Relaxed point defects in Ag2CdGeS4 (Pna21)

Each is one defect in a periodic cell, named by the atoms that it adds and removes. Nearby atoms may have rearranged, and its site needn't be the most stable one. Unless it was free, the lattice is the bulk crystal's, which may come from another functional.

Ag in place of one Cd atom (Ag17Cd7Ge8S32, charge -1), relaxed in r2SCAN+rVV10:
64
Lattice="0 7.981 -6.6127 0 7.981 6.6127 13.7454 0 0" pbc="T T T"
Ag 4.695 8.017 -6.554
S 1.239 6.003 -4.414
S 8.131 5.955 -4.421
S 4.609 8.164 -4.052
S 7.694 9.895 -4.131
S 0.834 10.028 -4.131
S 11.454 8.081 -4.05
Ag 12.672 5.934 -3.357
Ag 5.815 6.032 -3.348
Cd 2.189 8.064 -3.272
Ge 12.504 9.919 -3.333
Ge 5.604 10.044 -3.325
Cd 9.003 11.878 -3.308
Ag 2.196 3.994 -3.182
Ag 9.035 7.987 -3.203
Ag 2.197 11.949 -3.224
S 12.502 1.971 -1.105
S 5.594 2.06 -1.126
S 5.617 9.964 -1.097
S 12.51 9.963 -1.107
S 12.897 5.926 -0.822
S 6.046 6.016 -0.839
S 9.151 12.084 -0.768
S 12.898 13.892 -0.816
S 6.029 14.033 -0.824
S 9.166 4.101 -0.736
S 2.318 4.202 -0.719
S 9.162 7.802 -0.725
S 2.274 7.883 -0.737
S 2.273 12.175 -0.733
Ag 7.877 1.98 -0.069
Ag 1.089 2.113 -0.068
Ag 7.936 9.933 -0.07
Ge 8.089 5.946 -0.045
Ge 1.252 6.01 -0.043
Cd 11.586 7.895 0.034
Ag 1.084 10.035 -0.049
Cd 4.722 12.04 0.025
Ge 8.106 13.919 -0.031
Ge 1.241 14.026 -0.025
Cd 11.57 15.869 0.025
Ag 11.567 4 0.096
Ag 4.73 4.095 0.101
Ag 4.707 7.905 0.084
Ag 11.545 11.969 0.105
S 1.231 5.998 2.193
S 8.123 5.982 2.189
S 7.71 9.9 2.466
S 0.842 10.046 2.493
S 4.595 11.859 2.545
S 11.46 3.79 2.582
S 4.581 3.88 2.583
S 11.463 8.083 2.571
S 4.602 8.156 2.562
S 11.457 11.774 2.587
Ag 5.793 6.007 3.234
Ag 12.675 5.927 3.252
Cd 2.176 8.054 3.325
Ge 12.507 9.924 3.284
Ge 5.628 10.013 3.298
Ag 9.047 7.991 3.415
Cd 9.009 11.864 3.358
S 9.13 7.81 5.899
S 2.263 7.896 5.872

Cd in place of one S atom (Ag16Cd9Ge8S31, charge +2), relaxed in r2SCAN+rVV10:
64
Lattice="0 7.981 -6.6127 0 7.981 6.6127 13.7454 0 0" pbc="T T T"
Ag 4.869 8.013 -6.337
S 8.154 5.993 -4.469
S 1.156 5.876 -4.312
S 0.719 9.895 -4.244
S 7.524 10.047 -4.168
S 11.345 7.938 -4.038
S 4.514 8.378 -3.936
Ge 12.394 9.775 -3.376
Ag 5.971 6.397 -3.32
Cd 2.089 7.979 -3.324
Ge 5.447 10.347 -3.337
Cd 9.082 11.808 -3.256
Ag 8.852 8.141 -3.244
Ag 12.584 5.853 -3.129
Ag 1.288 11.684 -2.702
S 12.531 1.881 -1.099
S 5.687 2.003 -1.118
S 12.521 9.872 -1.147
S 5.741 10.197 -1.111
S 9.036 4.126 -0.892
S 13.002 13.832 -0.85
S 6.051 14.096 -0.865
Cd 4.867 4.311 -0.849
S 2.222 7.798 -0.785
S 9.253 7.795 -0.77
S 6.038 6.425 -0.742
S 9.234 12.141 -0.75
S 2.378 4.038 -0.644
S 12.946 5.701 -0.588
S 2.41 12.163 -0.615
Ag 1.123 1.883 -0.175
Ag 8.097 9.945 -0.164
Ge 8.138 5.995 -0.08
Ag 1.093 10.025 -0.088
Ge 8.152 13.971 -0.078
Ag 8.035 1.948 -0.021
Ge 1.329 5.918 -0.025
Cd 11.67 7.812 0.027
Ag 4.481 8.42 0.009
Cd 11.58 15.757 0.026
Ag 11.315 3.751 0.051
Ag 11.639 11.914 0.082
Ge 1.269 13.972 0.089
Cd 4.866 12.142 0.217
S 8.116 5.858 2.147
S 1.689 5.838 2.257
S 7.721 9.837 2.394
S 4.507 8.283 2.509
S 0.833 9.912 2.461
S 11.49 3.727 2.552
Cd 3.839 4.383 2.564
S 11.57 7.897 2.576
S 11.504 11.677 2.565
S 4.701 11.981 2.725
Ag 12.918 5.795 3.2
Cd 9.033 11.841 3.175
Ag 6.032 6.473 3.264
Ag 9.111 7.885 3.288
Ge 12.494 9.811 3.29
Ge 5.687 10.028 3.268
Ag 2.186 11.802 3.408
Cd 2.145 8.081 3.525
S 9.176 7.833 5.802
S 2.426 7.77 6.005

Cd in place of one S atom (Ag16Cd9Ge8S31, charge -2), loosely relaxed in r2SCAN+rVV10:
64
Lattice="0 7.981 -6.6127 0 7.981 6.6127 13.7454 0 0" pbc="T T T"
Ag 4.898 8.005 -6.525
S 8.2 5.917 -4.475
S 1.12 6.101 -4.299
S 0.857 10.05 -4.203
S 4.8 8.234 -4.07
S 11.413 8.225 -4.138
S 8.041 9.749 -4.063
Ag 12.455 5.988 -3.527
Ge 5.772 10.356 -3.484
Cd 2.416 8.092 -3.392
Ge 12.525 9.992 -3.374
Cd 9.194 11.823 -3.388
Ag 5.972 6.188 -3.249
Ag 9.076 7.776 -3.007
Ag 2.112 11.35 -2.581
S 12.468 2.014 -1.162
S 2.202 4.104 -1.218
S 5.554 9.892 -1.117
S 12.507 9.926 -1.145
S 5.681 2.141 -1.045
S 12.787 5.864 -1.035
S 2.248 7.752 -0.893
S 6.093 14.023 -0.909
S 9.16 12.042 -0.809
S 9.128 4.1 -0.733
S 5.975 6.119 -0.741
S 12.95 13.88 -0.724
S 9.114 7.79 -0.569
S 2.388 12.202 -0.359
Ag 1.075 2.171 -0.152
Ge 1.153 5.849 -0.173
Ag 1.154 9.9 -0.203
Cd 4.459 4.151 -0.051
Ag 7.819 9.986 -0.064
Ge 8.163 13.904 -0.093
Ge 8.044 5.908 0.029
Cd 11.612 7.808 -0.018
Ag 11.546 11.936 0.036
Cd 11.6 15.893 -0.029
Ag 7.961 1.898 0.068
Cd 4.978 11.974 0.058
Ge 1.269 14.091 0.118
Ag 11.55 4.029 0.167
Ag 4.515 8.045 0.269
Cd 1.748 5.643 2.321
S 7.98 5.859 2.255
S 3.89 4.43 2.376
S 0.768 9.978 2.377
S 11.467 8.05 2.53
S 7.643 9.831 2.503
S 11.356 11.743 2.516
S 4.753 11.987 2.585
S 11.694 4.02 2.651
S 4.342 8.302 2.746
Ag 2.257 11.908 2.919
Ag 5.59 6.084 3.149
Ge 12.462 9.943 3.214
Ag 9.04 7.884 3.313
Ge 5.566 10.051 3.34
Ag 13.118 6.276 3.372
Cd 8.933 11.804 3.362
Cd 1.729 7.961 3.656
S 9.18 7.78 5.812
S 2.351 7.951 6.124

Cd in place of one S atom (Ag16Cd9Ge8S31, charge -4), relaxed in r2SCAN+rVV10:
64
Lattice="0 7.981 -6.6127 0 7.981 6.6127 13.7454 0 0" pbc="T T T"
Cd 11.465 7.897 -6.44
S 8.375 5.809 -4.476
S 1.142 6.104 -4.347
S 1.518 10.301 -4.153
S 11.052 8.059 -3.992
S 4.745 8.414 -3.95
S 7.697 9.916 -4.001
Ag 6.119 6.374 -3.561
Ag 12.518 6.15 -3.392
Ge 12.683 9.684 -3.366
Cd 2.307 8.089 -3.254
Ag 8.689 7.897 -2.995
Ge 5.653 10.462 -3.009
S 5.484 2.078 -1.414
S 2.244 4.358 -1.052
S 12.585 1.94 -0.953
S 6.181 6.366 -1.012
S 12.37 10.011 -0.998
S 12.812 5.983 -0.851
S 9.238 12.133 -0.853
S 6.102 14.058 -0.926
S 9.048 4.033 -0.653
S 2.224 7.947 -0.704
S 5.564 9.907 -0.745
S 12.889 13.948 -0.728
S 9.252 7.763 -0.56
S 2.291 12.239 -0.636
Cd 4.939 4.332 -0.33
Ag 1.219 2.207 -0.092
Ge 1.177 6.051 -0.117
Ag 8.028 10.032 -0.072
Ge 8.124 13.9 -0.066
Ag 7.552 1.832 0.043
Ge 8.103 5.955 0.031
Ag 0.942 10.111 -0.029
Ge 1.241 14.111 0.04
Ag 4.925 0.14 0.116
Ag 11.519 4.016 0.109
Cd 4.819 12.158 0.132
Cd 11.683 7.978 0.218
Ag 11.543 12.004 0.281
Ag 4.559 7.869 0.459
Cd 3.75 2.709 1.406
S 1.008 5.973 2.105
S 7.771 5.792 2.226
S 7.764 9.85 2.445
Ag 5.157 4.796 2.497
S 11.562 3.73 2.578
S 0.923 9.889 2.577
S 4.764 12.289 2.608
S 11.416 8.097 2.738
S 4.649 7.174 2.829
Ge 5.395 9.889 2.825
S 11.56 11.755 2.765
Ag 2.341 11.91 3.002
Cd 9.166 3.882 3.184
Cd 2.331 7.843 3.287
Ag 12.519 5.882 3.377
Ag 8.799 7.767 3.363
Ge 12.582 9.877 3.424
Cd 9.04 11.692 3.432
Ag 2.492 4.451 3.511
S 9.084 7.834 5.854
S 2.34 7.902 5.905

Cd in place of one S atom (Ag16Cd9Ge8S31, charge +1, atomic moments summing to 0.6 μB), relaxed in r2SCAN+rVV10:
64
Lattice="0 7.981 -6.6127 0 7.981 6.6127 13.7454 0 0" pbc="T T T"
Ag 4.76 8.048 -6.445
S 1.19 5.945 -4.405
S 8.171 5.963 -4.444
S 0.83 9.938 -4.172
S 11.449 7.999 -4.058
S 7.646 9.864 -4.097
S 4.617 8.15 -3.987
Ag 5.907 6.075 -3.352
Ge 12.489 9.835 -3.35
Ag 12.63 5.86 -3.316
Cd 2.197 7.983 -3.32
Ge 5.521 10.129 -3.335
Cd 9.062 11.753 -3.277
Ag 9.044 7.986 -3.189
Ag 1.616 11.949 -3.006
S 12.509 1.936 -1.103
S 5.633 2.074 -1.103
S 12.518 9.909 -1.126
S 5.687 9.999 -1.076
S 2.223 4.102 -0.756
S 9.115 4.085 -0.783
S 12.873 5.832 -0.778
S 6.087 6.273 -0.839
S 2.241 7.823 -0.782
S 9.197 12.096 -0.761
S 12.934 13.854 -0.841
S 6.036 14.059 -0.811
S 9.202 7.811 -0.706
S 2.329 12.126 -0.697
Cd 4.7 4.286 -0.375
Ag 1.08 1.936 -0.093
Ge 1.222 5.983 -0.062
Ge 8.155 5.956 -0.051
Ag 1.079 9.987 -0.066
Ag 8 9.965 -0.069
Ge 8.149 13.929 -0.051
Ag 7.937 1.943 0.016
Ge 1.249 13.981 -0.006
Cd 11.585 15.824 0.015
Ag 11.483 3.896 0.108
Cd 11.627 7.862 0.062
Ag 4.567 8.114 0.097
Ag 11.596 11.926 0.091
Cd 4.796 12.031 0.059
S 8.172 5.861 2.177
S 1.384 5.988 2.178
Cd 4.29 4.499 2.51
S 7.706 9.873 2.471
S 0.818 9.995 2.464
S 11.504 3.748 2.587
S 11.487 7.987 2.597
S 4.546 8.258 2.568
S 11.467 11.706 2.564
S 4.618 11.939 2.59
Ag 12.798 5.863 3.233
Ge 12.491 9.86 3.29
Ge 5.64 10.08 3.275
Cd 9.035 11.853 3.299
Ag 6.126 6.523 3.361
Ag 9.037 7.926 3.375
Cd 2.132 8.094 3.412
Ag 2.186 11.913 3.35
S 2.35 7.81 5.904
S 9.148 7.819 5.864

Cd in place of one Ag atom (Ag15Cd9Ge8S32, charge +1), loosely relaxed in r2SCAN+rVV10:
64
Lattice="0 7.981 -6.6127 0 7.981 6.6127 13.7454 0 0" pbc="T T T"
Cd 4.687 7.992 -6.595
S 1.261 5.991 -4.413
S 8.109 5.978 -4.411
S 11.468 8.076 -4.052
S 4.592 8.169 -4.066
S 7.727 9.891 -4.128
S 0.832 10.04 -4.138
Ag 12.678 5.93 -3.366
Ag 5.802 6.02 -3.366
Cd 2.115 8.069 -3.261
Ge 12.494 9.924 -3.335
Ge 5.655 10.048 -3.348
Cd 9.051 11.887 -3.289
Ag 2.179 3.97 -3.203
Ag 9.078 7.976 -3.188
Ag 2.158 11.958 -3.213
S 12.501 1.98 -1.117
S 5.654 2.058 -1.093
S 5.64 9.962 -1.131
S 12.489 9.97 -1.113
S 12.911 5.92 -0.833
S 6.047 6.058 -0.838
S 12.909 13.909 -0.83
S 6.018 13.998 -0.816
S 9.172 4.103 -0.75
S 2.28 4.193 -0.734
S 9.155 7.797 -0.714
S 2.291 7.889 -0.741
S 9.137 12.078 -0.747
S 2.272 12.162 -0.737
Ag 1.049 2.093 -0.053
Ag 1.053 10.024 -0.069
Ag 7.986 1.974 -0.036
Ge 8.127 5.938 -0.028
Ge 1.237 6.047 -0.032
Cd 11.599 7.896 0.03
Ag 7.949 9.924 -0.044
Cd 4.687 11.983 0.039
Ge 8.144 13.927 -0.011
Ge 1.227 13.996 -0.015
Cd 11.587 15.886 0.032
Ag 11.576 3.997 0.095
Cd 4.69 4.146 0.055
Ag 4.693 7.957 0.104
Ag 11.552 11.986 0.088
S 1.252 5.999 2.192
S 8.105 5.961 2.196
S 7.712 9.897 2.495
S 0.823 10.062 2.466
S 11.477 3.804 2.572
S 4.571 3.884 2.576
S 11.466 8.076 2.562
S 4.59 8.157 2.596
S 11.466 11.784 2.568
S 4.585 11.855 2.573
Ag 12.68 5.937 3.243
Ag 5.795 6.027 3.226
Cd 2.13 8.089 3.287
Ge 12.49 9.926 3.273
Ge 5.632 10.011 3.26
Cd 9.04 11.885 3.333
Ag 9.067 7.97 3.392
S 9.138 7.803 5.879
S 2.259 7.894 5.859

Cd in place of one Ge atom (Ag16Cd9Ge7S32, charge -2), loosely relaxed in r2SCAN+rVV10:
64
Lattice="0 7.981 -6.6127 0 7.981 6.6127 13.7454 0 0" pbc="T T T"
Ag 4.716 7.992 -6.563
S 1.254 6.032 -4.366
S 8.095 5.958 -4.424
S 11.425 8.137 -4.101
S 4.644 8.183 -4.08
S 7.755 9.893 -4.12
S 0.806 10.074 -4.146
Ag 12.651 5.984 -3.409
Ag 5.793 6.062 -3.3
Cd 2.185 8.133 -3.26
Ge 12.492 9.947 -3.336
Ge 5.66 10.031 -3.347
Cd 9.046 11.887 -3.291
Ag 9.067 7.941 -3.185
Ag 2.209 11.922 -3.115
S 5.752 1.985 -1.129
S 12.437 1.991 -1.13
S 5.713 10.019 -1.13
S 12.41 9.954 -1.118
S 12.659 5.881 -0.937
S 2.35 3.954 -0.841
S 9.112 4.098 -0.75
S 5.979 6.026 -0.773
S 2.389 8.166 -0.827
S 9.181 12.097 -0.756
S 12.944 13.902 -0.792
S 6.041 14.024 -0.846
S 9.077 7.804 -0.713
S 2.271 12.151 -0.633
Ag 0.994 2.06 -0.055
Cd 1.252 6.073 -0.054
Ag 0.966 10.035 -0.059
Ag 8.017 1.925 -0.018
Cd 4.641 3.987 -0.008
Ge 8.069 5.932 -0.031
Cd 11.557 7.825 -0.001
Ag 7.981 9.975 -0.027
Cd 4.714 12.037 0.008
Ge 8.113 13.915 -0.036
Ge 1.28 14.035 0.027
Cd 11.629 15.871 0.006
Ag 11.534 3.99 0.148
Ag 4.692 8.01 0.084
Ag 11.593 11.997 0.092
S 8.083 5.956 2.199
S 1.316 5.979 2.44
S 11.445 8.08 2.547
S 7.75 9.897 2.484
S 0.813 10.024 2.47
S 4.662 11.874 2.539
S 11.47 3.845 2.609
S 4.596 3.866 2.559
S 4.577 8.204 2.575
S 11.453 11.772 2.552
Ag 12.723 5.978 3.247
Ag 5.742 6.052 3.217
Ge 12.491 9.92 3.26
Ge 5.659 10.017 3.27
Ag 2.221 11.938 3.326
Cd 9.048 11.887 3.339
Ag 9.065 7.959 3.398
Cd 2.121 8.051 3.419
S 9.173 7.77 5.878
S 2.287 7.916 5.96

Cd in place of one Ge atom (Ag16Cd9Ge7S32, charge -1, atomic moments summing to 0.8 μB), loosely relaxed in r2SCAN+rVV10:
64
Lattice="0 7.981 -6.6127 0 7.981 6.6127 13.7454 0 0" pbc="T T T"
Ag 4.715 7.997 -6.563
S 1.239 6.024 -4.355
S 8.099 5.961 -4.424
S 11.438 8.141 -4.098
S 4.645 8.169 -4.074
S 7.754 9.896 -4.116
S 0.833 10.071 -4.146
Ag 12.631 5.975 -3.398
Ag 5.807 6.052 -3.299
Cd 2.2 8.117 -3.259
Ge 5.656 10.024 -3.349
Ge 12.504 9.956 -3.348
Cd 9.052 11.893 -3.295
Ag 9.072 7.941 -3.193
Ag 2.205 11.926 -3.117
S 5.759 1.979 -1.124
S 12.455 1.997 -1.139
S 5.692 10.009 -1.126
S 12.446 9.959 -1.129
S 12.649 5.886 -0.929
S 2.362 3.936 -0.846
S 9.109 4.105 -0.757
S 5.975 6.029 -0.771
S 2.362 8.143 -0.802
S 9.177 12.092 -0.76
S 12.935 13.906 -0.791
S 6.037 14.021 -0.84
S 9.07 7.813 -0.72
S 2.278 12.17 -0.65
Cd 1.243 6.032 -0.061
Ag 8.024 1.934 -0.017
Ag 0.998 2.061 -0.04
Cd 4.665 3.983 0.004
Ge 8.066 5.943 -0.026
Cd 11.538 7.854 -0.007
Ag 7.967 9.985 -0.03
Ag 0.995 10.063 -0.048
Cd 4.723 12.04 0.025
Ge 8.112 13.914 -0.035
Ge 1.266 14.038 0.032
Cd 11.611 15.879 0.006
Ag 11.512 3.984 0.122
Ag 4.681 8.026 0.074
Ag 11.588 11.989 0.082
S 8.083 5.96 2.201
S 1.313 5.973 2.435
S 11.443 8.083 2.543
S 7.739 9.896 2.48
S 0.823 10.012 2.468
S 11.451 11.777 2.541
S 4.595 3.864 2.563
S 11.49 3.859 2.589
S 4.579 8.194 2.573
S 4.648 11.874 2.556
Ag 5.748 6.044 3.223
Ge 12.489 9.925 3.246
Ag 12.729 5.994 3.266
Ge 5.655 10.013 3.275
Ag 2.215 11.922 3.326
Cd 9.038 11.885 3.329
Cd 2.141 8.046 3.43
Ag 9.059 7.963 3.395
S 9.167 7.773 5.874
S 2.286 7.911 5.968

Ge in place of one S atom (Ag16Cd8Ge9S31, charge -2), loosely relaxed in r2SCAN+rVV10:
64
Lattice="0 7.981 -6.6127 0 7.981 6.6127 13.7454 0 0" pbc="T T T"
Ag 4.695 8.065 -6.5
S 8.212 5.9 -4.393
S 1.186 6.106 -4.382
S 11.372 8.045 -4.06
S 7.696 9.818 -4.103
S 0.785 10.024 -4.139
S 4.667 8.154 -4.019
Ag 12.623 5.944 -3.353
Ag 5.847 6.041 -3.442
Ge 12.458 9.862 -3.351
Ge 5.53 10.207 -3.361
Cd 2.277 8.151 -3.29
Cd 8.946 11.8 -3.322
Ag 2.091 11.861 -3.153
Ag 8.981 7.95 -3.136
S 5.606 2.059 -1.195
S 12.548 1.98 -1.082
S 5.656 9.889 -1.086
S 12.484 9.935 -1.114
S 2.275 4.238 -0.872
S 6.086 5.993 -0.916
S 12.877 5.925 -0.828
S 9.183 12.107 -0.786
S 12.891 13.913 -0.813
S 6.064 14.083 -0.767
S 9.174 4.067 -0.73
S 9.176 7.791 -0.688
S 2.276 7.891 -0.739
S 2.217 12.181 -0.669
Ag 1.161 2.134 -0.053
Ge 1.238 6.027 -0.068
Ag 7.961 9.969 -0.102
Cd 4.74 12.005 -0.137
Ag 7.842 1.97 0.003
Ge 8.113 5.923 -0.047
Ag 1.05 10.012 -0.033
Ge 8.135 13.92 0.001
Ge 1.228 14.051 0.009
Cd 11.569 15.888 0.024
Ag 11.573 3.991 0.125
Ag 4.722 7.853 0.072
Cd 11.594 7.888 0.082
Ag 11.568 11.965 0.099
Cd 4.73 4.027 0.192
S 1.17 5.986 2.157
S 8.23 5.968 2.175
S 7.723 9.895 2.436
S 4.626 11.913 2.446
S 0.885 10 2.516
S 11.423 3.759 2.599
S 4.665 8.135 2.552
S 11.464 8.082 2.611
S 11.499 11.744 2.583
Ge 4.396 4.203 2.674
Ge 5.613 10.052 3.204
Ag 12.645 5.873 3.26
Ag 5.94 6.043 3.303
Cd 2.243 7.972 3.297
Ge 12.549 9.903 3.306
Ag 2.217 12.024 3.256
Ag 9.014 7.999 3.444
Cd 9.056 11.802 3.367
S 9.136 7.823 5.913
S 2.274 7.892 5.854

Ge in place of one S atom (Ag16Cd8Ge9S31, charge -1, atomic moments summing to 0.6 μB), relaxed in r2SCAN+rVV10:
64
Lattice="0 7.981 -6.6127 0 7.981 6.6127 13.7454 0 0" pbc="T T T"
Ag 4.695 8.069 -6.506
S 8.222 5.94 -4.405
S 1.181 6.061 -4.393
S 11.439 8.079 -4.056
S 7.696 9.836 -4.109
S 0.847 10.035 -4.14
S 4.636 8.146 -4.027
Ag 5.859 6.032 -3.464
Ag 12.616 5.933 -3.351
Ge 5.55 10.135 -3.359
Cd 2.239 8.085 -3.283
Ge 12.509 9.901 -3.344
Cd 8.997 11.802 -3.315
Ag 9.032 7.977 -3.143
Ag 2.043 11.969 -3.104
S 5.606 2.059 -1.181
S 12.533 1.97 -1.087
S 5.666 9.883 -1.094
S 12.502 9.945 -1.117
S 2.285 4.213 -0.854
S 6.082 6.007 -0.939
S 12.885 5.913 -0.827
S 9.18 12.092 -0.78
S 12.896 13.904 -0.818
S 9.168 4.069 -0.733
S 9.175 7.785 -0.681
S 2.278 7.879 -0.744
S 6.044 14.059 -0.73
S 2.235 12.157 -0.635
Ag 1.143 2.11 -0.077
Ge 8.104 5.919 -0.057
Ge 1.243 6.013 -0.078
Ag 7.963 9.957 -0.087
Cd 4.749 11.971 -0.09
Ag 7.858 1.964 -0.011
Ag 1.049 9.988 -0.022
Ge 8.145 13.916 -0.011
Ge 1.227 14.042 0.002
Cd 11.561 15.877 0.022
Ag 11.568 3.983 0.111
Ag 4.715 7.85 0.052
Cd 11.606 7.889 0.063
Ag 11.57 11.964 0.1
Cd 4.738 4.072 0.153
S 8.111 5.922 2.179
S 1.195 5.996 2.152
S 4.605 8.187 2.52
S 7.723 9.888 2.451
S 0.856 10.004 2.51
S 4.619 11.893 2.472
S 11.465 3.78 2.589
S 11.45 8.076 2.593
S 11.48 11.746 2.58
Ge 4.445 4.209 2.668
Ge 5.625 10.05 3.223
Ag 12.665 5.912 3.258
Cd 2.199 8.005 3.319
Ge 12.522 9.903 3.303
Ag 2.211 11.997 3.274
Ag 5.901 6.183 3.372
Ag 9.009 7.944 3.405
Cd 9.041 11.826 3.358
S 9.13 7.816 5.887
S 2.283 7.88 5.861

Ge in place of one Ag atom (Ag15Cd8Ge9S32, charge +3), loosely relaxed in r2SCAN+rVV10:
64
Lattice="0 7.981 -6.6127 0 7.981 6.6127 13.7454 0 0" pbc="T T T"
Cd 11.598 7.971 -6.564
S 1.284 5.935 -4.368
S 8.091 6.021 -4.362
S 4.612 8.188 -4.334
S 0.829 10.029 -4.176
S 7.791 9.89 -4.123
S 11.481 8.078 -4.044
Ag 12.67 5.921 -3.362
Ag 5.748 6.071 -3.417
Ge 5.736 10.124 -3.394
Cd 2.039 8.052 -3.27
Ge 12.491 9.94 -3.339
Cd 9.105 11.922 -3.293
Ag 2.203 3.919 -3.166
Ag 2.11 11.947 -3.231
Ag 9.127 7.973 -3.131
S 5.647 9.939 -1.183
S 12.572 1.999 -1.127
S 12.457 10.026 -1.116
S 5.542 1.881 -0.968
S 6.047 5.963 -0.89
S 12.911 5.933 -0.835
S 2.314 7.889 -0.776
S 2.266 12.114 -0.754
S 12.981 13.997 -0.838
S 9.155 4.08 -0.734
S 2.277 4.186 -0.719
S 9.139 7.79 -0.669
S 9.017 12.119 -0.728
S 5.87 14.173 -0.677
Ag 1.108 2.025 -0.102
Ag 1.017 9.968 -0.084
Ge 4.63 0.031 -0.026
Ag 7.944 1.993 -0.034
Ge 8.117 5.92 -0.014
Ge 1.235 6.053 -0.042
Ag 4.729 7.883 0.014
Cd 11.614 7.922 0.025
Ag 7.929 9.902 0.021
Ag 11.498 12.071 0.022
Ag 11.571 3.99 0.06
Cd 4.642 4.178 0.13
Cd 4.639 11.908 0.072
Ge 1.258 13.914 0.051
Ge 8.186 14.019 0.059
S 8.031 5.941 2.214
S 1.277 6.011 2.188
S 0.821 10.081 2.446
S 11.503 3.827 2.548
S 4.588 8.117 2.526
S 11.463 11.79 2.525
S 4.564 3.918 2.632
S 11.492 8.072 2.561
S 7.731 9.879 2.575
S 4.606 11.812 2.632
Ag 12.703 5.937 3.237
Cd 2.141 8.125 3.216
Ge 5.631 9.931 3.224
Ag 5.775 6.059 3.339
Ag 9.111 7.909 3.349
Ge 12.489 9.936 3.257
Cd 9.067 11.915 3.344
S 2.439 7.871 5.903
S 9.135 7.852 5.854

Ge in place of one Ag atom (Ag15Cd8Ge9S32, charge +1), loosely relaxed in r2SCAN+rVV10:
64
Lattice="0 7.981 -6.6127 0 7.981 6.6127 13.7454 0 0" pbc="T T T"
Ag 4.687 7.984 -6.52
S 1.224 5.995 -4.431
S 8.129 5.966 -4.417
S 0.786 10.004 -4.167
S 7.699 9.906 -4.149
S 11.429 8.056 -4.016
S 4.599 8.165 -4.048
Ag 12.67 5.922 -3.357
Ag 5.815 6.035 -3.377
Ag 2.2 3.975 -3.253
Cd 2.187 8.036 -3.281
Ge 12.433 9.911 -3.319
Ge 5.627 10.027 -3.339
Ag 2.166 11.93 -3.254
Cd 8.991 11.884 -3.268
Ag 9.01 7.991 -3.193
S 12.542 1.943 -1.05
S 5.609 2.01 -1.12
S 5.625 9.994 -1.121
S 12.488 9.955 -1.102
S 2.381 4.364 -0.81
S 12.92 5.921 -0.826
S 6.067 6.071 -0.845
S 2.273 12.125 -0.763
S 12.887 13.871 -0.831
S 6.03 14.039 -0.83
S 9.181 4.099 -0.739
S 9.153 7.809 -0.719
S 2.275 7.98 -0.743
S 9.152 12.079 -0.741
Ag 7.932 1.969 -0.072
Ge 1.13 2.079 -0.11
Ag 7.933 9.94 -0.059
Cd 4.807 4.096 0.048
Ge 8.137 5.945 -0.026
Ge 1.249 6.135 -0.044
Cd 11.572 7.881 0.038
Ag 1.023 10.065 -0.009
Cd 4.722 12.059 0.02
Ge 1.217 13.944 -0.037
Ge 8.107 13.917 -0.025
Ag 11.585 4.006 0.116
Ag 4.701 7.969 0.076
Ag 11.54 11.962 0.124
Cd 11.538 15.8 0.078
S 1.227 5.988 2.173
S 8.122 5.974 2.195
S 7.713 9.904 2.475
S 0.859 10.03 2.527
S 4.599 11.875 2.549
S 11.442 3.793 2.588
S 4.575 3.886 2.557
S 11.465 8.081 2.591
S 4.626 8.161 2.558
S 11.473 11.759 2.617
Ag 12.667 5.926 3.245
Ag 5.812 6.022 3.249
Cd 2.205 8.029 3.269
Ge 12.516 9.911 3.28
Ge 5.634 10.03 3.266
Cd 9.009 11.879 3.347
Ag 9.042 7.989 3.409
S 2.292 7.786 5.819
S 9.135 7.802 5.887

Ge in place of one Ag atom (Ag15Cd8Ge9S32, charge +2, atomic moments summing to 0.7 μB), loosely relaxed in r2SCAN+rVV10:
64
Lattice="0 7.981 -6.6127 0 7.981 6.6127 13.7454 0 0" pbc="T T T"
Ge 4.647 7.972 -6.607
Cd 11.586 7.953 -6.578
S 1.289 5.977 -4.407
S 8.096 5.993 -4.387
S 0.824 10.033 -4.17
S 11.47 8.079 -4.053
S 4.588 8.214 -4.095
S 7.749 9.896 -4.11
Ag 12.69 5.935 -3.382
Ag 5.767 6.075 -3.392
Cd 2.069 8.072 -3.252
Ge 12.489 9.934 -3.346
Ge 5.694 10.089 -3.322
Cd 9.082 11.902 -3.291
Ag 2.193 3.949 -3.187
Ag 9.097 7.974 -3.164
Ag 2.13 11.938 -3.224
S 12.537 2 -1.128
S 5.665 9.974 -1.106
S 12.473 9.997 -1.123
S 5.559 1.943 -1.047
S 6.048 5.986 -0.859
S 12.917 5.925 -0.847
S 2.305 7.882 -0.75
S 12.926 13.957 -0.838
S 5.995 14.051 -0.786
S 9.149 4.065 -0.725
S 2.287 4.182 -0.727
S 9.15 7.778 -0.696
S 2.262 12.143 -0.748
S 9.099 12.086 -0.734
Ag 1.087 2.041 -0.096
Ag 1.033 9.987 -0.086
Ag 7.911 1.964 -0.026
Ge 8.124 5.917 -0.015
Ge 1.239 6.04 -0.038
Ag 4.724 7.907 0.035
Cd 11.611 7.906 0.019
Ag 7.964 9.903 0.013
Ge 1.232 13.966 0
Ge 8.177 13.96 0.022
Ag 11.569 4.006 0.07
Cd 4.673 4.136 0.116
Cd 4.655 11.975 0.06
Ag 11.536 12.033 0.054
S 8.067 5.95 2.209
S 1.266 5.996 2.187
S 0.822 10.083 2.446
S 4.589 8.154 2.539
S 11.466 11.796 2.545
S 11.491 3.82 2.553
S 4.573 3.905 2.628
S 11.485 8.081 2.553
S 7.729 9.893 2.554
S 4.603 11.853 2.61
Ag 12.697 5.942 3.235
Cd 2.135 8.109 3.218
Ge 5.631 9.982 3.239
Ag 5.778 6.064 3.275
Ge 12.491 9.939 3.259
Ag 9.102 7.929 3.372
Cd 9.059 11.909 3.352
S 2.311 7.88 5.834
S 9.134 7.827 5.869
